Relaxed structures from a DFT study of Si on Hf's site in a stack of monoclinic HfO2(010) between TiN(001) electrodes with 3.7 more O per nm²

They can include metastable forms and reference structures, such as a clean host or a free molecule. Learned potentials proposed many of the starting structures, and made any amorphous part.

A periodic cell (Hf55N60O120SiTi60), relaxed in r2SCAN:
296
Lattice="10.59 0 0 3.6134 10.0883 0 -0.6001 1.0899 30.2853" pbc="T T T"
Ti 4.89 3.301 0.013
N 8.692 0.398 0.065
N 4.608 1.249 0.116
N 11.082 2.101 0.109
N 6.964 2.932 0.108
N 2.875 3.792 0.068
N 9.321 4.585 0.131
N 11.737 6.253 0.087
N 7.598 7.128 0.104
N 3.461 8.006 0.075
N 9.955 8.79 0.147
N 5.847 9.699 0.102
N 5.242 5.478 0.168
N 6.653 0.836 2.132
N 2.539 1.686 2.127
N 9.018 2.513 2.13
N 4.904 3.354 2.134
N 11.391 4.194 2.128
N 3.169 5.888 2.135
N 9.642 6.698 2.129
N 5.53 7.582 2.122
N 12.001 8.389 2.121
N 3.778 10.091 2.115
Ti 8.708 0.406 2.171
Ti 4.6 1.243 2.195
Ti 11.072 2.105 2.171
Ti 6.958 2.948 2.199
Ti 2.848 3.785 2.179
Ti 9.33 4.603 2.191
N 7.27 5.038 2.164
Ti 5.228 5.473 2.203
Ti 11.701 6.277 2.19
Ti 7.584 7.136 2.204
Ti 3.47 8.003 2.187
Ti 9.947 8.806 2.201
N 7.898 9.24 2.155
Ti 5.836 9.684 2.188
Ti 5.518 7.579 4.246
Ti 11.991 8.411 4.25
N 8.698 0.421 4.278
Ti 6.645 0.836 4.285
N 4.587 1.26 4.287
Ti 2.528 1.691 4.294
N 11.066 2.106 4.288
Ti 9.012 2.516 4.28
N 6.953 2.941 4.3
Ti 4.895 3.362 4.254
N 2.844 3.787 4.28
Ti 11.386 4.196 4.293
N 9.321 4.616 4.286
Ti 7.259 5.034 4.324
N 5.21 5.469 4.292
Ti 3.16 5.889 4.313
N 11.688 6.303 4.272
Ti 9.623 6.713 4.285
N 7.571 7.144 4.287
N 3.462 7.998 4.27
N 9.941 8.82 4.284
Ti 7.891 9.25 4.298
N 5.83 9.674 4.278
Ti 3.772 10.107 4.279
Ti 8.694 0.424 6.383
N 6.634 0.837 6.435
Ti 4.572 1.276 6.381
N 2.523 1.688 6.443
Ti 11.065 2.127 6.397
Ti 6.933 2.937 6.394
N 4.891 3.369 6.423
Ti 2.855 3.794 6.383
N 11.379 4.215 6.438
Ti 9.312 4.608 6.379
Ti 5.2 5.479 6.382
N 3.143 5.911 6.435
Ti 11.674 6.314 6.355
N 9.609 6.718 6.425
Ti 7.531 7.147 6.371
N 5.502 7.581 6.422
Ti 3.458 8.019 6.353
N 11.984 8.414 6.411
Ti 9.931 8.817 6.369
N 7.88 9.25 6.433
Ti 5.831 9.662 6.363
N 3.771 10.113 6.419
N 9.004 2.525 6.451
N 7.249 5.036 6.458
N 8.684 0.414 8.41
N 2.859 3.811 8.437
N 7.494 7.154 8.445
N 3.427 8.05 8.411
N 9.92 8.803 8.449
N 5.831 9.675 8.446
N 4.577 1.258 8.471
N 6.93 2.899 8.511
N 9.331 4.603 8.468
N 5.176 5.503 8.498
Ti 3.159 5.998 8.512
N 11.648 6.338 8.459
Ti 9.585 6.666 8.541
Ti 6.649 0.847 8.579
Ti 2.542 1.64 8.578
N 11.074 2.165 8.574
Ti 9.031 2.575 8.634
Ti 11.425 4.277 8.612
Ti 7.188 5.034 8.605
Ti 11.931 8.39 8.646
Ti 7.887 9.241 8.588
Ti 3.74 10.067 8.61
Ti 4.812 3.382 8.708
Ti 5.517 7.63 8.73
O 9.225 6.676 10.429
O 3.591 10.334 10.438
O 4.822 3.325 10.518
O 11.74 4.195 10.524
O 7.249 4.634 10.487
O 11.705 8.584 10.522
O 8.125 9.263 10.509
O 6.927 0.81 10.556
O 2.408 1.524 10.593
O 9.102 2.364 10.602
O 3.023 6.47 10.557
O 5.22 7.866 10.557
Hf 0.559 2.296 11.158
Hf 6.523 2.713 11.357
Hf 9.821 8.343 11.418
Si 3.972 7.5 11.518
Hf 12.418 10.374 11.541
Hf 2.619 4.973 11.94
Hf 7.187 10.485 11.914
Hf 8.22 5.562 11.973
O 5.208 1.464 12.505
O 3.148 8.599 12.461
O 4.375 6.323 12.558
O 10.375 1.239 12.734
O 9.784 6.707 12.748
O 6.653 4.032 12.946
O 11.178 9.196 12.918
O 7.765 1.642 12.967
O 1.236 3.778 12.974
O 9.219 4.187 13.008
O 8.554 9.087 13.014
O 5.937 9.199 12.965
O 3.884 4.004 13.141
O 12.394 6.289 13.218
O 7.039 6.546 13.198
O 2.577 1.527 13.302
Hf 5.381 5.323 13.993
Hf 10.694 5.326 13.994
Hf 4.641 10.428 14.03
Hf 9.866 10.48 13.987
Hf 12.45 8.08 14.325
Hf 8.016 3.165 14.424
Hf 7.149 8.201 14.408
Hf 2.685 3.122 14.546
O 6.322 2.069 15.139
O 5.454 7.084 15.1
O 10.828 7.076 15.148
O 1.027 1.979 15.262
O 3.27 9.443 15.275
O 6.798 4.516 15.545
O 9.433 4.482 15.515
O 11.239 9.539 15.501
O 8.588 9.576 15.492
O 1.46 4.504 15.58
O 4.158 4.506 15.571
O 5.932 9.523 15.602
O 8.941 2.008 15.826
O 2.805 7.052 15.844
O 3.674 2.023 15.927
O 8.115 7.091 15.863
Hf 4.49 8.127 16.549
Hf 9.813 8.157 16.545
Hf 5.36 3.107 16.611
Hf 10.622 3.099 16.612
Hf 2.748 5.382 17.04
Hf 8.047 5.402 17.028
Hf 12.463 10.416 17.004
Hf 7.209 10.404 17.052
O -0.037 1.376 17.724
O 5.302 1.394 17.744
O 4.462 6.444 17.717
O 9.767 6.44 17.703
O 1.3 3.982 18.089
O 6.602 3.999 18.082
O 9.24 3.988 18.148
O 3.095 9.02 18.07
O 5.747 9.018 18.087
O 8.413 9.019 18.143
O 11.048 9.038 18.052
O 3.954 3.986 18.165
O 2.638 1.388 18.501
O 7.933 1.397 18.468
O 1.807 6.435 18.501
O 7.103 6.44 18.5
Hf 5.374 5.376 19.19
Hf 10.664 5.379 19.184
Hf 4.528 10.413 19.166
Hf 9.832 10.413 19.189
Hf 2.661 3.116 19.617
Hf 7.955 3.123 19.617
Hf 7.115 8.17 19.609
Hf 12.414 8.165 19.599
O 0.945 2.043 20.317
O 6.247 2.049 20.327
O 5.404 7.09 20.321
O 10.693 7.104 20.303
O 3.244 9.545 20.623
O 1.432 4.495 20.744
O 4.086 4.515 20.666
O 9.382 4.514 20.666
O 5.886 9.544 20.735
O 11.191 9.548 20.729
O 8.536 9.563 20.657
O 6.733 4.5 20.752
O 3.587 2.058 21.083
O 8.906 2.055 21.056
O 2.75 7.094 21.061
O 8.051 7.102 21.071
Hf 5.285 3.127 21.774
Hf 10.592 3.114 21.766
Hf 4.444 8.161 21.752
Hf 9.747 8.164 21.766
Hf 2.681 5.381 22.211
Hf 7.983 5.417 22.22
Hf 7.131 10.43 22.209
Hf 12.436 10.453 22.21
O 4.364 6.47 22.948
O -0.068 1.43 22.959
O 5.191 1.458 22.965
O 9.671 6.482 22.956
O 1.246 3.974 23.287
O 3.879 3.985 23.29
O 6.526 4.011 23.304
O 9.206 4.03 23.318
O 5.69 9.025 23.253
O 11.005 9.05 23.258
O 3.044 9.051 23.269
O 8.346 9.056 23.259
O 7.848 1.481 23.588
O 1.677 6.463 23.589
O 7.001 6.47 23.635
O 2.547 1.378 23.68
Hf 9.814 10.439 24.318
Hf 5.314 5.399 24.36
Hf 10.634 5.377 24.379
Hf 4.466 10.361 24.369
Hf 2.636 3.08 24.795
Hf 7.953 3.194 24.789
Hf 12.412 8.147 24.79
Hf 7.13 8.207 24.805
O 5.515 6.993 25.628
O 10.805 7.083 25.634
O 6.435 1.924 25.706
O 8.615 9.51 25.731
O 1.061 1.798 25.816
O 4.011 4.447 25.756
O 3.286 9.295 25.782
O 11.237 9.661 25.835
O 1.363 4.324 25.894
O 9.368 4.564 25.858
O 5.847 9.493 25.863
O 9.047 2.086 26.045
O 6.699 4.438 26.048
O 2.815 6.776 25.988
O 8.244 7.06 26.01
O 3.656 2.014 26.293
Hf 9.805 8.333 26.824
Hf 5.212 3.137 26.944
Hf 4.289 7.961 26.858
Hf 10.482 3.151 27.197
Hf 7.922 1.05 27.392
Hf 2.526 5.251 27.391
Hf 8.094 5.582 27.352
Hf 5.909 10.88 27.389
O 11.167 5.07 28.215
O 9.846 1.289 28.256
O 6.314 2.034 28.291
O 1.693 2.611 28.26
O 8.691 3.789 28.277
O 4.133 4.289 28.308
O 4.993 9.125 28.337
O 11.046 9.376 28.304
O 6.485 6.068 28.359
O 3.034 6.982 28.367
O 9.08 7.258 28.367
O 7.493 10.37 28.399
Ti 10.901 5.292 30.123
Ti 6.572 6.143 30.177
Ti 2.635 7.037 30.244
Ti 7.411 10.315 30.201
Ti 3.098 11.162 30.17
Ti 6.094 1.958 30.282
Ti 1.913 2.701 30.251
Ti 8.445 3.673 30.256
Ti 9.007 7.708 30.255
Ti 4.969 8.747 30.265
Ti 11.355 9.409 30.262

A periodic cell (Hf55N60O120SiTi60), relaxed in r2SCAN:
296
Lattice="10.59 0 0 3.6134 10.0883 0 -0.6001 1.0899 30.2853" pbc="T T T"
Ti 4.921 3.266 0.007
N 8.723 0.356 0.054
N 4.644 1.208 0.108
N 11.111 2.062 0.098
N 6.991 2.892 0.104
N 2.902 3.757 0.067
N 9.356 4.545 0.124
N 11.768 6.215 0.083
N 7.63 7.088 0.095
N 3.491 7.971 0.063
N 9.984 8.752 0.139
N 5.878 9.662 0.095
N 5.274 5.433 0.163
N 6.688 0.789 2.126
N 2.574 1.639 2.117
N 9.052 2.467 2.121
N 4.938 3.308 2.128
N 11.424 4.149 2.123
N 3.205 5.844 2.127
N 9.677 6.654 2.127
N 5.566 7.535 2.11
N 12.035 8.343 2.111
N 7.934 9.194 2.149
N 3.813 10.046 2.106
Ti 8.743 0.357 2.166
Ti 4.636 1.192 2.188
Ti 11.104 2.056 2.162
Ti 6.995 2.902 2.192
Ti 2.879 3.743 2.175
Ti 9.365 4.557 2.188
N 7.306 4.991 2.16
Ti 5.265 5.427 2.196
Ti 11.735 6.234 2.185
Ti 7.619 7.093 2.195
Ti 3.504 7.959 2.175
Ti 9.981 8.762 2.193
Ti 5.873 9.635 2.177
Ti 4.934 3.307 4.248
Ti 5.563 7.523 4.225
Ti 12.028 8.36 4.239
N 8.738 0.366 4.276
Ti 6.686 0.781 4.285
N 4.626 1.207 4.278
Ti 2.567 1.635 4.269
N 11.104 2.049 4.27
Ti 9.053 2.46 4.256
N 6.995 2.885 4.289
N 2.882 3.734 4.267
Ti 11.422 4.144 4.294
N 9.36 4.562 4.284
Ti 7.3 4.981 4.327
N 5.25 5.414 4.284
Ti 3.197 5.834 4.297
N 11.725 6.252 4.269
Ti 9.662 6.662 4.274
N 7.611 7.089 4.283
N 3.502 7.942 4.252
N 9.981 8.768 4.283
Ti 7.931 9.197 4.302
N 5.87 9.617 4.266
Ti 3.811 10.046 4.284
Ti 3.507 7.949 6.327
Ti 8.738 0.357 6.386
N 6.681 0.779 6.437
Ti 4.619 1.222 6.371
N 2.565 1.621 6.422
Ti 11.102 2.054 6.378
N 9.054 2.456 6.444
Ti 6.988 2.873 6.386
N 4.931 3.311 6.409
Ti 2.89 3.731 6.359
N 11.42 4.16 6.432
Ti 9.358 4.541 6.38
Ti 5.247 5.42 6.375
N 3.183 5.848 6.423
Ti 11.704 6.273 6.354
N 9.65 6.659 6.432
Ti 7.581 7.083 6.375
N 5.556 7.512 6.392
N 12.026 8.356 6.412
Ti 9.982 8.76 6.376
N 7.925 9.193 6.429
Ti 5.87 9.59 6.355
N 3.813 10.037 6.419
N 7.297 4.972 6.452
N 3.509 7.945 8.334
N 2.885 3.738 8.408
N 7.553 7.09 8.442
N 5.871 9.6 8.446
N 8.747 0.344 8.463
N 4.611 1.21 8.456
N 0.541 2.054 8.457
N 6.987 2.848 8.456
N 9.387 4.526 8.491
N 5.218 5.434 8.499
Ti 3.207 5.97 8.486
N 11.681 6.288 8.459
N 9.963 8.749 8.451
Ti 6.712 0.847 8.58
Ti 2.526 1.577 8.558
Ti 11.479 4.225 8.583
Ti 7.249 4.904 8.576
Ti 9.608 6.603 8.57
Ti 7.936 9.221 8.554
Ti 3.794 9.903 8.581
Ti 9.172 2.467 8.686
Ti 4.814 3.317 8.673
Ti 11.932 8.325 8.725
Ti 5.612 7.526 8.773
O 4.769 3.26 10.483
O 1.282 4.249 10.533
O 7.306 4.482 10.508
O 9.218 6.646 10.468
O 2.966 6.718 10.523
O 8.137 9.308 10.524
O 3.531 9.467 10.523
O 6.993 0.949 10.573
O 2.305 1.451 10.55
O 9.506 2.16 10.587
O 5.377 7.747 10.565
O 11.589 8.584 10.58
Si 3.921 7.884 11.393
Hf 0.808 2.497 11.524
Hf 6.396 2.736 11.457
Hf 9.755 8.342 11.476
Hf 12.451 10.375 11.539
Hf 2.579 5.292 11.937
Hf 7.146 10.503 11.894
Hf 8.126 5.579 11.978
O 4.273 6.554 12.499
O 5.073 1.535 12.599
O 10.308 1.233 12.746
O 3.13 8.724 12.735
O 9.637 6.77 12.828
O 11.114 9.28 12.933
O 7.687 1.735 12.995
O 1.163 3.971 13.009
O 6.562 4.138 12.976
O 9.153 4.242 13.029
O 8.497 9.154 13.039
O 5.91 9.302 12.985
O 2.304 1.717 13.06
O 3.785 4.174 13.078
O 12.259 6.463 13.237
O 6.95 6.638 13.173
Hf 5.268 5.494 13.916
Hf 10.598 5.442 14.045
Hf 9.824 10.537 14.02
Hf 4.55 10.431 14.05
Hf 12.404 8.201 14.385
Hf 7.119 8.253 14.434
Hf 2.631 3.216 14.501
Hf 7.939 3.242 14.454
O 5.394 7.179 15.104
O 0.993 2.042 15.223
O 6.283 2.128 15.169
O 10.771 7.152 15.21
O 3.219 9.552 15.388
O 4.092 4.578 15.53
O 9.382 4.553 15.543
O 8.546 9.629 15.511
O 11.186 9.626 15.526
O 1.424 4.559 15.577
O 6.731 4.595 15.563
O 5.894 9.593 15.602
O 3.634 2.073 15.839
O 8.903 2.079 15.836
O 2.766 7.127 15.859
O 8.06 7.145 15.877
Hf 10.588 3.148 16.607
Hf 5.302 3.2 16.59
Hf 4.451 8.194 16.587
Hf 9.756 8.221 16.588
Hf 2.703 5.444 17.039
Hf 7.993 5.447 17.044
Hf 7.169 10.485 17.046
Hf 12.429 10.483 17.022
O 10.522 1.438 17.73
O 5.246 1.474 17.739
O 4.422 6.498 17.724
O 9.703 6.504 17.737
O 1.258 4.041 18.086
O 3.907 4.046 18.149
O 6.557 4.052 18.088
O 3.057 9.082 18.103
O 5.711 9.081 18.093
O 8.363 9.094 18.148
O 11.009 9.099 18.068
O 9.201 4.039 18.154
O 2.589 1.458 18.483
O 7.889 1.46 18.478
O 1.761 6.494 18.498
O 7.054 6.499 18.505
Hf 5.337 5.427 19.196
Hf 10.625 5.428 19.189
Hf 4.492 10.466 19.179
Hf 9.786 10.483 19.187
Hf 2.626 3.17 19.619
Hf 7.923 3.177 19.627
Hf 7.081 8.223 19.619
Hf 12.375 8.216 19.615
O 0.917 2.093 20.321
O 6.213 2.102 20.333
O 5.371 7.141 20.325
O 10.664 7.148 20.316
O 3.212 9.593 20.639
O 1.4 4.543 20.745
O 4.054 4.557 20.663
O 9.351 4.56 20.672
O 5.852 9.597 20.734
O 8.505 9.609 20.658
O 11.153 9.6 20.732
O 6.699 4.553 20.755
O 3.556 2.102 21.078
O 8.876 2.1 21.058
O 2.72 7.136 21.066
O 8.018 7.147 21.073
Hf 5.254 3.17 21.781
Hf 10.563 3.156 21.773
Hf 4.413 8.201 21.762
Hf 9.716 8.207 21.77
Hf 2.655 5.421 22.214
Hf 7.96 5.457 22.222
Hf 7.105 10.471 22.208
Hf 12.41 10.491 22.21
O -0.093 1.468 22.962
O 5.163 1.497 22.965
O 4.341 6.504 22.951
O 9.645 6.52 22.961
O 5.666 9.059 23.25
O 1.228 4.008 23.285
O 3.858 4.023 23.293
O 6.508 4.044 23.302
O 9.185 4.068 23.318
O 3.017 9.087 23.274
O 8.319 9.093 23.258
O 10.981 9.082 23.257
O 7.822 1.514 23.583
O 1.652 6.499 23.588
O 6.976 6.505 23.636
O 2.519 1.413 23.674
Hf 9.79 10.47 24.317
Hf 5.297 5.428 24.363
Hf 10.616 5.407 24.378
Hf 4.443 10.393 24.37
Hf 2.628 3.102 24.799
Hf 7.942 3.215 24.792
Hf 7.114 8.231 24.809
Hf 12.389 8.178 24.794
O 5.497 7.015 25.634
O 10.78 7.11 25.634
O 6.424 1.948 25.694
O 8.597 9.531 25.727
O 1.06 1.818 25.818
O 4.007 4.468 25.765
O 3.264 9.324 25.785
O 5.828 9.517 25.85
O 11.215 9.687 25.832
O 1.36 4.343 25.889
O 9.37 4.575 25.859
O 9.044 2.095 26.037
O 6.698 4.456 26.042
O 2.789 6.8 25.987
O 8.216 7.082 26.025
O 3.661 2.031 26.287
Hf 9.786 8.356 26.828
Hf 5.225 3.149 26.942
Hf 4.268 7.984 26.854
Hf 10.499 3.145 27.194
Hf 7.941 1.052 27.396
Hf 2.54 5.255 27.383
Hf 8.128 5.583 27.358
Hf 5.933 10.879 27.389
O 9.872 1.265 28.241
O 11.184 5.051 28.213
O 6.324 2.02 28.28
O 1.708 2.594 28.258
O 8.705 3.762 28.269
O 4.14 4.277 28.311
O 5.02 9.111 28.331
O 11.07 9.364 28.294
O 6.512 6.023 28.364
O 3.063 6.969 28.366
O 9.11 7.237 28.363
O 7.52 10.338 28.381
Ti 10.929 5.258 30.119
Ti 3.13 11.12 30.147
Ti 6.603 6.1 30.177
Ti 2.665 6.995 30.25
Ti 7.444 10.274 30.187
Ti 6.118 1.922 30.272
Ti 1.939 2.666 30.257
Ti 8.479 3.633 30.256
Ti 9.039 7.667 30.266
Ti 5.002 8.708 30.264
Ti 11.388 9.373 30.252

A periodic cell (Hf56N60O120Ti60), relaxed in r2SCAN:
296
Lattice="10.59 0 0 3.6134 10.0883 0 -0.6001 1.0899 30.2853" pbc="T T T"
N 8.744 0.363 0.046
N 4.662 1.221 0.104
N 11.13 2.071 0.104
N 7.013 2.899 0.105
N 2.921 3.762 0.067
N 9.383 4.551 0.122
N 11.785 6.224 0.081
N 7.649 7.101 0.094
N 3.512 7.981 0.07
N 10.006 8.762 0.139
N 5.9 9.671 0.093
N 5.293 5.447 0.161
N 6.712 0.8 2.125
N 2.595 1.651 2.121
N 9.076 2.477 2.125
N 4.96 3.32 2.123
N 11.448 4.16 2.125
N 7.331 5.002 2.149
N 3.227 5.857 2.122
N 9.7 6.666 2.12
N 5.589 7.549 2.11
N 12.06 8.356 2.113
N 7.957 9.209 2.144
N 3.837 10.059 2.112
Ti 8.765 0.368 2.162
Ti 4.659 1.205 2.184
Ti 11.128 2.068 2.16
Ti 7.017 2.913 2.189
Ti 2.904 3.754 2.174
Ti 9.39 4.566 2.185
Ti 5.287 5.441 2.198
Ti 11.761 6.248 2.184
Ti 7.642 7.107 2.194
Ti 3.528 7.97 2.178
Ti 10.004 8.772 2.192
Ti 5.896 9.649 2.177
Ti 4.96 3.319 4.249
Ti 5.588 7.543 4.238
Ti 12.06 8.375 4.246
N 8.764 0.381 4.274
Ti 6.712 0.796 4.276
N 4.652 1.222 4.276
Ti 2.59 1.651 4.276
N 11.13 2.065 4.277
Ti 9.08 2.472 4.268
N 7.02 2.899 4.282
N 2.908 3.75 4.268
Ti 11.449 4.157 4.301
N 9.388 4.576 4.275
Ti 7.329 4.991 4.302
N 5.276 5.429 4.275
Ti 3.224 5.856 4.273
N 11.754 6.267 4.269
Ti 9.694 6.677 4.261
N 7.641 7.105 4.266
N 3.529 7.958 4.266
N 10.009 8.783 4.279
Ti 7.957 9.214 4.293
N 5.896 9.636 4.268
Ti 3.837 10.063 4.291
Ti 5.275 5.425 6.347
Ti 7.63 7.096 6.341
Ti 8.765 0.371 6.383
N 6.707 0.793 6.429
Ti 4.641 1.239 6.369
N 2.591 1.647 6.433
Ti 0.542 2.078 6.398
N 9.079 2.477 6.439
Ti 7.015 2.883 6.373
N 4.961 3.324 6.403
Ti 2.917 3.759 6.359
N 11.448 4.179 6.426
Ti 9.386 4.57 6.363
N 7.327 4.985 6.43
N 3.218 5.867 6.418
Ti 11.749 6.289 6.352
N 9.691 6.678 6.414
N 5.587 7.531 6.391
Ti 3.531 7.966 6.354
N 12.059 8.373 6.416
Ti 10.012 8.78 6.366
N 7.956 9.213 6.424
Ti 5.902 9.623 6.359
N 3.842 10.059 6.426
N 8.763 0.368 8.433
N 2.917 3.776 8.413
N 5.27 5.431 8.443
N 11.725 6.316 8.45
N 7.626 7.085 8.378
N 3.536 7.977 8.414
N 5.906 9.638 8.448
N 4.64 1.22 8.453
N 7.01 2.858 8.469
N 9.401 4.562 8.462
N 9.999 8.767 8.474
Ti 6.739 0.833 8.581
Ti 2.565 1.607 8.566
N 0.556 2.097 8.568
Ti 9.142 2.497 8.624
Ti 11.492 4.261 8.557
Ti 7.296 4.923 8.576
Ti 3.259 5.944 8.575
Ti 9.632 6.632 8.566
Ti 5.69 7.507 8.641
Ti 7.97 9.254 8.565
Ti 3.818 9.979 8.575
Ti 4.866 3.338 8.655
Ti 11.974 8.349 8.71
O 5.802 7.577 10.443
O 4.838 3.276 10.46
O 11.79 4.327 10.511
O 7.307 4.546 10.481
O 3.224 6.362 10.458
O 9.263 6.654 10.454
O 8.164 9.314 10.515
O 3.602 9.848 10.538
O 6.981 0.86 10.568
O 2.356 1.549 10.607
O 9.286 2.271 10.579
O 11.739 8.543 10.606
Hf 0.648 2.52 11.26
Hf 6.468 2.724 11.39
Hf 9.79 8.366 11.438
Hf 4.217 8.035 11.486
Hf 12.422 10.439 11.639
Hf 7.123 10.501 11.894
Hf 2.571 5.221 11.991
Hf 8.096 5.626 11.973
O 5.134 1.49 12.497
O 10.373 1.42 12.712
O 4.14 6.518 12.792
O 9.578 6.806 12.831
O 5.636 9.143 12.751
O 10.989 9.257 12.932
O 7.719 1.691 13.004
O 1.17 3.867 12.953
O 6.552 4.084 12.953
O 9.119 4.27 13.014
O 2.967 9.046 12.961
O 3.781 4.069 13.101
O 8.346 9.15 13.051
O 12.184 6.477 13.189
O 6.869 6.596 13.188
O 2.504 1.452 13.341
Hf 5.256 5.374 14.002
Hf 10.58 5.417 14.013
Hf 4.441 10.417 14.029
Hf 9.729 10.518 14.01
Hf 7.924 3.221 14.443
Hf 12.336 8.198 14.445
Hf 2.591 3.132 14.51
Hf 7.063 8.192 14.455
O 6.218 2.124 15.13
O 0.904 2.03 15.222
O 5.386 7.108 15.175
O 10.71 7.11 15.22
O 9.345 4.532 15.529
O 3.187 9.549 15.497
O 5.857 9.561 15.534
O 8.508 9.605 15.524
O 11.142 9.605 15.533
O 1.382 4.541 15.556
O 4.057 4.53 15.565
O 6.706 4.558 15.568
O 3.573 2.065 15.927
O 8.837 2.064 15.86
O 2.725 7.099 15.862
O 8.025 7.125 15.868
Hf 10.545 3.137 16.607
Hf 5.27 3.15 16.62
Hf 4.416 8.166 16.594
Hf 9.72 8.203 16.597
Hf 2.661 5.409 17.041
Hf 7.125 10.446 17.042
Hf 12.406 10.46 17.039
Hf 7.96 5.422 17.051
O 5.225 1.425 17.739
O 10.487 1.431 17.749
O 9.657 6.487 17.745
O 4.36 6.476 17.75
O 1.227 4.021 18.083
O 6.525 4.031 18.096
O 3.031 9.062 18.144
O 5.682 9.066 18.07
O 10.982 9.077 18.073
O 3.878 4.018 18.167
O 9.163 4.027 18.16
O 8.333 9.062 18.156
O 2.57 1.423 18.507
O 7.861 1.439 18.502
O 1.72 6.475 18.497
O 7.012 6.482 18.497
Hf 5.3 5.41 19.201
Hf 10.596 5.413 19.192
Hf 4.462 10.45 19.186
Hf 9.763 10.457 19.2
Hf 2.598 3.145 19.627
Hf 7.895 3.157 19.638
Hf 7.056 8.199 19.624
Hf 12.352 8.193 19.626
O 0.888 2.076 20.329
O 6.182 2.085 20.338
O 5.347 7.124 20.331
O 10.637 7.129 20.325
O 1.376 4.527 20.748
O 4.028 4.542 20.675
O 9.327 4.544 20.679
O 3.192 9.582 20.663
O 5.832 9.576 20.735
O 8.482 9.591 20.666
O 11.132 9.581 20.741
O 6.674 4.537 20.763
O 3.531 2.089 21.09
O 8.852 2.087 21.071
O 2.703 7.119 21.071
O 7.998 7.13 21.073
Hf 10.541 3.145 21.781
Hf 5.233 3.159 21.789
Hf 4.395 8.189 21.77
Hf 9.697 8.194 21.779
Hf 2.636 5.404 22.218
Hf 7.94 5.441 22.227
Hf 7.086 10.456 22.212
Hf 12.396 10.475 22.217
O -0.109 1.458 22.972
O 5.146 1.482 22.968
O 4.323 6.491 22.959
O 9.626 6.509 22.968
O 1.213 3.998 23.29
O 3.843 4.012 23.3
O 6.493 4.034 23.311
O 9.17 4.059 23.323
O 3.005 9.076 23.286
O 5.65 9.05 23.255
O 8.303 9.081 23.263
O 10.967 9.07 23.264
O 7.81 1.505 23.589
O 1.638 6.491 23.593
O 6.962 6.497 23.64
O 2.506 1.403 23.681
Hf 9.779 10.463 24.321
Hf 5.285 5.421 24.368
Hf 10.606 5.402 24.381
Hf 4.431 10.387 24.378
Hf 2.62 3.094 24.805
Hf 7.933 3.205 24.797
Hf 7.104 8.224 24.816
Hf 12.381 8.17 24.801
O 5.491 7.008 25.641
O 10.774 7.104 25.64
O 6.413 1.944 25.69
O 8.588 9.526 25.731
O 1.056 1.815 25.826
O 4.003 4.459 25.772
O 3.254 9.322 25.797
O 11.209 9.685 25.837
O 1.358 4.341 25.894
O 9.368 4.568 25.863
O 5.82 9.513 25.858
O 9.042 2.092 26.041
O 2.789 6.794 25.988
O 8.214 7.077 26.026
O 6.697 4.449 26.052
O 3.657 2.023 26.288
Hf 9.784 8.357 26.83
Hf 5.226 3.138 26.945
Hf 4.264 7.982 26.859
Hf 10.503 3.147 27.194
Hf 7.957 1.048 27.408
Hf 2.546 5.253 27.387
Hf 8.128 5.581 27.359
Hf 5.933 10.881 27.396
O 9.894 1.267 28.242
O 11.19 5.057 28.217
O 6.338 2.02 28.28
O 1.721 2.607 28.259
O 8.715 3.762 28.273
O 4.155 4.283 28.313
O 5.03 9.106 28.335
O 11.086 9.357 28.298
O 6.523 6.029 28.372
O 3.07 6.969 28.367
O 9.114 7.24 28.365
O 7.529 10.346 28.38
Ti 10.943 5.269 30.116
Ti 6.623 6.114 30.185
Ti 11.407 9.38 30.248
Ti 7.462 10.282 30.187
Ti 3.15 11.128 30.154
Ti 6.139 1.93 30.277
Ti 1.964 2.681 30.256
Ti 8.499 3.642 30.254
Ti 4.343 4.365 30.282
Ti 2.686 7 30.26
Ti 9.063 7.675 30.264
Ti 5.024 8.714 30.253
